Relaxed structures: Pm-3m ScF3(100) on Pm-3m BaZrO3(100)

2 cells of ScF3(100) on 2 of BaZrO3(100), with [01-1] along [011]; the film is strained by +4.0% and +4.0% in the plane and −0.7% along its normal. The learned potential PET-MAD placed the film on the substrate, for up to three pairs of terminations. DFT then relaxed up to 6 Å on each side of the interface, with the rest of the substrate held and the rest of the film rigid, and the same atoms of each slab alone.

The interface (10 Ba, 30 F, 30 O, 10 Sc and 10 Zr atoms), relaxed in r2SCAN+rVV10:
90
Lattice="4.1947 4.1947 0 -4.1947 4.1947 0 0 0 51.84" pbc="T T F"
O 0.002 2.095 6.57
O -2.094 4.192 6.571
O 2.101 4.192 6.571
Zr -2.099 6.288 6.598
O 0.002 6.289 6.57
Zr 2.095 6.288 6.598
Ba -0.002 4.192 8.505
Ba 4.193 4.192 8.505
O -2.095 2.096 8.581
O -2.095 6.29 8.581
O 0.001 2.095 10.691
Zr 2.095 2.096 10.7
O -2.094 4.194 10.693
O 2.1 4.194 10.693
O 0.001 6.289 10.691
Zr 2.095 6.291 10.7
Ba 0 0 12.776
O -2.097 2.097 12.776
O 2.097 2.097 12.776
Ba 0 4.195 12.776
Zr -2.097 2.097 14.873
O 0 2.097 14.873
Zr 2.097 2.097 14.873
O -2.097 4.195 14.873
O 2.097 4.195 14.873
O 0 6.292 14.873
Ba 0 0 16.97
O -2.097 2.097 16.97
O 2.097 2.097 16.97
Ba 0 4.195 16.97
Zr -2.097 2.097 19.068
O 0 2.097 19.068
Zr 2.097 2.097 19.068
O -2.097 4.195 19.068
O 2.097 4.195 19.068
O 0 6.292 19.068
Ba 0 4.196 21.143
Ba 0 0.001 21.152
O -2.08 2.117 21.159
O -2.118 6.27 21.168
Zr -2.097 2.099 23.246
O 2.101 4.197 23.211
O 0.001 6.301 23.213
O -0.005 2.092 23.294
Zr 2.097 2.098 23.302
O -2.1 4.191 23.296
Ba 0.035 4.23 25.224
Ba 4.163 4.167 25.281
O 2.013 6.204 25.34
O 2.157 2.162 25.379
F -0.049 2.216 26.958
F -1.983 4.147 26.954
Sc -2.095 2.101 27.344
F 2.034 4.231 27.262
F 0.034 6.231 27.258
Sc 2.027 2.029 27.581
F -3.16 5.228 28.828
F -1.67 2.525 29.249
F -1.381 7.006 29.279
Sc -1.513 2.68 31.268
F 0.585 2.68 31.268
F -1.513 4.778 31.268
F 2.682 4.778 31.268
Sc -1.513 6.875 31.268
F 0.585 6.875 31.268
F -1.513 2.68 33.269
F -1.513 6.875 33.269
Sc -1.513 2.68 35.27
F 0.585 2.68 35.27
F -1.513 4.778 35.27
F 2.682 4.778 35.27
Sc -1.513 6.875 35.27
F 0.585 6.875 35.27
F -1.513 2.68 37.271
F -1.513 6.875 37.271
Sc -1.513 2.68 39.272
F 0.585 2.68 39.272
F -1.513 4.778 39.272
F 2.682 4.778 39.272
Sc -1.513 6.875 39.272
F 0.585 6.875 39.272
F -1.515 2.688 41.263
F 2.679 2.685 41.275
Sc -1.515 2.677 43.191
F 0.516 2.678 43.349
F 2.679 4.847 43.34
F 0.654 6.872 43.347
F -1.515 4.707 43.359
Sc -1.515 6.873 43.413
F 2.68 2.715 45.234

The strained slab of Pm-3m ScF3(100) alone (30 F and 10 Sc atoms), relaxed in r2SCAN+rVV10:
40
Lattice="4.1947 4.1947 0 -4.1947 4.1947 0 0 0 33.6" pbc="T T F"
F -1.56 2.642 6.855
Sc -1.559 2.637 8.68
F 0.606 2.638 8.737
F 2.636 4.667 8.736
F -1.559 4.803 8.74
F 0.471 6.832 8.738
Sc 2.636 2.637 8.876
F -1.559 2.635 10.794
F 2.635 2.639 10.804
Sc -1.559 2.634 12.799
F 0.539 2.634 12.799
F -1.559 4.731 12.799
F 2.636 4.731 12.799
Sc -1.559 6.829 12.799
F 0.539 6.829 12.799
F -1.559 2.634 14.8
F -1.559 6.829 14.8
Sc -1.559 2.634 16.8
F 0.539 2.634 16.8
F -1.559 4.731 16.8
F 2.636 4.731 16.8
Sc -1.559 6.829 16.8
F 0.539 6.829 16.8
F -1.559 2.634 18.801
F -1.559 6.829 18.801
Sc -1.559 2.634 20.802
F 0.539 2.634 20.802
F -1.559 4.731 20.802
F 2.636 4.731 20.802
Sc -1.559 6.829 20.802
F 0.539 6.829 20.802
F -1.561 2.642 22.793
F 2.634 2.638 22.806
Sc -1.561 2.631 24.721
F 0.47 2.632 24.879
F -1.561 4.661 24.889
F 2.633 4.8 24.87
Sc -1.561 6.826 24.943
F 0.608 6.826 24.877
F 2.634 2.669 26.765

The interface (10 Ba, 30 F, 30 O, 10 Sc and 10 Zr atoms), relaxed in r2SCAN+rVV10:
90
Lattice="4.1947 4.1947 0 -4.1947 4.1947 0 0 0 56" pbc="T T F"
O 2.089 2.092 7.517
O 2.089 6.287 7.517
Ba -4.188 4.197 7.667
Ba 0.007 4.197 7.667
Zr -2.097 2.097 9.559
O -0.001 2.091 9.585
O -2.1 4.192 9.584
O 2.095 4.192 9.584
Zr -2.097 6.291 9.559
O -0.001 6.285 9.585
Ba -4.195 4.194 11.732
Ba 0 4.194 11.732
O -2.098 6.291 11.709
O 2.097 6.29 11.709
Zr -2.097 2.097 13.799
O 0 2.097 13.799
Zr 2.097 2.097 13.799
O -2.097 4.195 13.799
O 2.097 4.195 13.799
O 0 6.292 13.799
Ba 0 0 15.896
O -2.097 2.097 15.896
O 2.097 2.097 15.896
Ba 0 4.195 15.896
Zr -2.097 2.097 17.994
O 0 2.097 17.994
Zr 2.097 2.097 17.994
O -2.097 4.195 17.994
O 2.097 4.195 17.994
O 0 6.292 17.994
Ba 0 0 20.091
O -2.097 2.097 20.091
O 2.097 2.097 20.091
Ba 0 4.195 20.091
O 2.065 4.191 22.142
O -0.001 2.066 22.201
Zr 2.098 2.099 22.154
O -2.071 4.193 22.211
O -0.003 6.318 22.151
Zr 2.091 6.283 22.187
O 2.147 2.164 24.271
O 2.046 6.221 24.306
Ba -0.008 4.184 24.364
Ba -0.005 8.38 24.364
O 0.004 2.088 26.237
O -2.11 4.197 26.222
Zr -2.107 6.279 26.23
Zr 2.087 6.275 26.332
O 2.096 4.174 26.42
O -0.015 6.279 26.382
F -1.859 2.398 28.561
Sc -1.637 2.674 30.393
F 0.498 2.672 30.372
F -1.642 4.809 30.355
Sc 2.564 2.684 30.511
F 2.564 4.702 30.525
F 0.393 6.876 30.504
F 2.486 2.585 32.449
F -1.659 2.651 32.45
Sc -1.686 2.615 34.45
F 0.411 2.615 34.45
Sc 2.509 2.615 34.45
F -1.686 4.713 34.45
F 2.509 4.713 34.45
F 0.411 6.81 34.45
F -1.686 2.615 36.451
F 2.509 2.615 36.451
Sc -1.686 2.615 38.452
F 0.411 2.615 38.452
Sc 2.509 2.615 38.452
F -1.686 4.713 38.452
F 2.509 4.713 38.452
F 0.411 6.81 38.452
F -1.686 2.615 40.453
F 2.509 2.615 40.453
Sc -1.686 2.615 42.454
F 0.411 2.615 42.454
Sc 2.509 2.615 42.454
F -1.686 4.713 42.454
F 2.509 4.713 42.454
F 0.411 6.81 42.454
F -1.688 2.623 44.444
F 2.506 2.62 44.457
Sc -1.688 2.612 46.372
F 0.342 2.613 46.531
F -1.689 4.642 46.541
F 2.506 4.782 46.522
F 0.481 6.807 46.528
Sc 2.507 2.613 46.595
F 2.506 2.65 48.416
